Relaxed surfaces of Ba2ZnP2 (Ibam)

Miller indices refer to the conventional cell with roughly a = 13.1 Å, b = 6.7 Å, c = 6.4 Å. A slab's termination, or an adsorbate's site, needn't be the most stable one. Unless it was free, the lattice is the bulk crystal's, which may come from another functional.

A (010) slab with CO added as an adsorbate (12 Ba, 1 C, 1 O, 12 P and 6 Zn atoms), relaxed in r2SCAN with the first 19 atoms held:
32
Lattice="6.4002 0 0 0 13.2122 0 0 0 25.9773" pbc="T T F"
Zn 4.8 0 7.354
Ba 6.31 4.811 7.917
Ba 3.29 8.401 7.917
P 6.181 1.569 8.049
P 3.419 11.643 8.049
P 3.192 5.241 8.718
P 0.008 7.972 8.718
Ba 2.897 1.964 8.821
Ba 0.303 11.248 8.821
Zn 1.6 6.606 10.024
Zn 4.8 6.606 10.038
Ba 6.316 1.837 11.366
P 0.027 5.193 11.363
P 3.173 8.019 11.363
Ba 3.285 11.375 11.366
P 3.173 1.413 12.114
Ba 3.285 4.769 12.111
Ba 6.316 8.443 12.111
P 0.027 11.8 12.114
Zn 1.629 0.045 13.469
Zn 4.769 0.032 13.468
Ba 0.157 4.605 14.592
P 6.396 1.386 14.749
Ba 3.042 8.509 14.766
P 3.196 11.86 14.786
P 3.244 5.136 15.258
P 6.235 8.178 15.443
Ba 6.364 11.446 15.53
Ba 3.316 1.831 15.739
C 4.278 4.881 16.734
Zn 5.304 6.611 16.674
O 4.317 3.847 17.422

A (010) slab with CO added as an adsorbate (12 Ba, 1 C, 1 O, 12 P and 6 Zn atoms), relaxed in r2SCAN with the first 19 atoms held:
32
Lattice="6.4002 0 0 0 13.2122 0 0 0 25.9773" pbc="T T F"
Zn 4.8 0 7.354
Ba 6.31 4.811 7.917
Ba 3.29 8.401 7.917
P 6.181 1.569 8.049
P 3.419 11.643 8.049
P 3.192 5.241 8.718
P 0.008 7.972 8.718
Ba 2.897 1.964 8.821
Ba 0.303 11.248 8.821
Zn 1.6 6.606 10.024
Zn 4.8 6.606 10.038
Ba 6.316 1.837 11.366
P 0.027 5.193 11.363
P 3.173 8.019 11.363
Ba 3.285 11.375 11.366
P 3.173 1.413 12.114
Ba 3.285 4.769 12.111
Ba 6.316 8.443 12.111
P 0.027 11.8 12.114
Zn 4.803 13.196 13.449
Zn 1.6 13.199 13.469
Ba 0.309 4.663 14.649
Ba 2.898 8.555 14.655
P 0.01 1.356 14.781
P 3.189 11.844 14.761
P 3.415 5.038 15.407
P 6.188 8.132 15.411
Ba 3.321 1.815 15.588
Ba 6.276 11.371 15.594
Zn 4.794 6.59 16.137
C 0.97 0.216 17.371
O 1.615 1.003 17.904

A (010) slab with CO added as an adsorbate (12 Ba, 1 C, 1 O, 12 P and 6 Zn atoms), relaxed in r2SCAN with the first 19 atoms held:
32
Lattice="6.4002 0 0 0 13.2122 0 0 0 25.9773" pbc="T T F"
Zn 4.8 0 7.354
Ba 6.31 4.811 7.917
Ba 3.29 8.401 7.917
P 6.181 1.569 8.049
P 3.419 11.643 8.049
P 3.192 5.241 8.718
P 0.008 7.972 8.718
Ba 2.897 1.964 8.821
Ba 0.303 11.248 8.821
Zn 1.6 6.606 10.024
Zn 4.8 6.606 10.038
Ba 6.316 1.837 11.366
P 0.027 5.193 11.363
P 3.173 8.019 11.363
Ba 3.285 11.375 11.366
P 3.173 1.413 12.114
Ba 3.285 4.769 12.111
Ba 6.316 8.443 12.111
P 0.027 11.8 12.114
Zn 1.601 13.195 13.458
Zn 4.807 13.197 13.46
Ba 0.293 4.674 14.647
Ba 2.909 8.555 14.653
P 0.013 1.363 14.773
P 3.202 11.845 14.764
P 3.404 5.047 15.41
P 6.189 8.132 15.413
Ba 3.261 1.814 15.581
Ba 6.342 11.38 15.605
Zn 4.79 6.594 16.151
C 5.537 0.302 17.469
O 4.943 1.122 18.01

A (010) slab with CO added as an adsorbate (12 Ba, 1 C, 1 O, 12 P and 6 Zn atoms), relaxed in r2SCAN with the first 19 atoms held:
32
Lattice="6.4002 0 0 0 13.2122 0 0 0 25.9773" pbc="T T F"
Zn 4.8 0 7.354
Ba 6.31 4.811 7.917
Ba 3.29 8.401 7.917
P 6.181 1.569 8.049
P 3.419 11.643 8.049
P 3.192 5.241 8.718
P 0.008 7.972 8.718
Ba 2.897 1.964 8.821
Ba 0.303 11.248 8.821
Zn 1.6 6.606 10.024
Zn 4.8 6.606 10.038
Ba 6.316 1.837 11.366
P 0.027 5.193 11.363
P 3.173 8.019 11.363
Ba 3.285 11.375 11.366
P 3.173 1.413 12.114
Ba 3.285 4.769 12.111
Ba 6.316 8.443 12.111
P 0.027 11.8 12.114
Zn 1.529 0.007 13.449
Zn 4.906 13.171 13.472
P 3.206 11.828 14.604
Ba 0.318 4.615 14.664
Ba 2.842 8.536 14.694
P 0.031 1.356 14.796
P 3.456 5.036 15.415
P 6.125 8.275 15.449
Ba 3.358 1.763 15.646
Zn 4.827 6.626 16.116
Ba 6.287 11.549 16.052
C 2.871 12.01 16.538
O 3.806 12.498 17.203

A (010) slab (12 Ba, 12 P and 6 Zn atoms), relaxed in r2SCAN with the first 19 atoms held:
30
Lattice="6.4002 0 0 0 13.2122 0 0 0 25.9773" pbc="T T F"
Zn 4.8 0 7.354
Ba 6.31 4.811 7.917
Ba 3.29 8.401 7.917
P 6.181 1.569 8.049
P 3.419 11.643 8.049
P 3.192 5.241 8.718
P 0.008 7.972 8.718
Ba 2.897 1.964 8.821
Ba 0.303 11.248 8.821
Zn 1.6 6.606 10.024
Zn 4.8 6.606 10.038
Ba 6.316 1.837 11.366
P 0.027 5.193 11.363
P 3.173 8.019 11.363
Ba 3.285 11.375 11.366
P 3.173 1.413 12.114
Ba 3.285 4.769 12.111
Ba 6.316 8.443 12.111
P 0.027 11.8 12.114
Zn 4.801 0 13.439
Zn 1.601 0 13.454
Ba 0.309 4.643 14.659
Ba 2.893 8.566 14.664
P 0.008 1.361 14.757
P 3.193 11.85 14.756
P 3.424 5.038 15.416
P 6.179 8.174 15.418
Ba 3.29 1.794 15.559
Ba 6.312 11.416 15.556
Zn 4.802 6.604 16.12
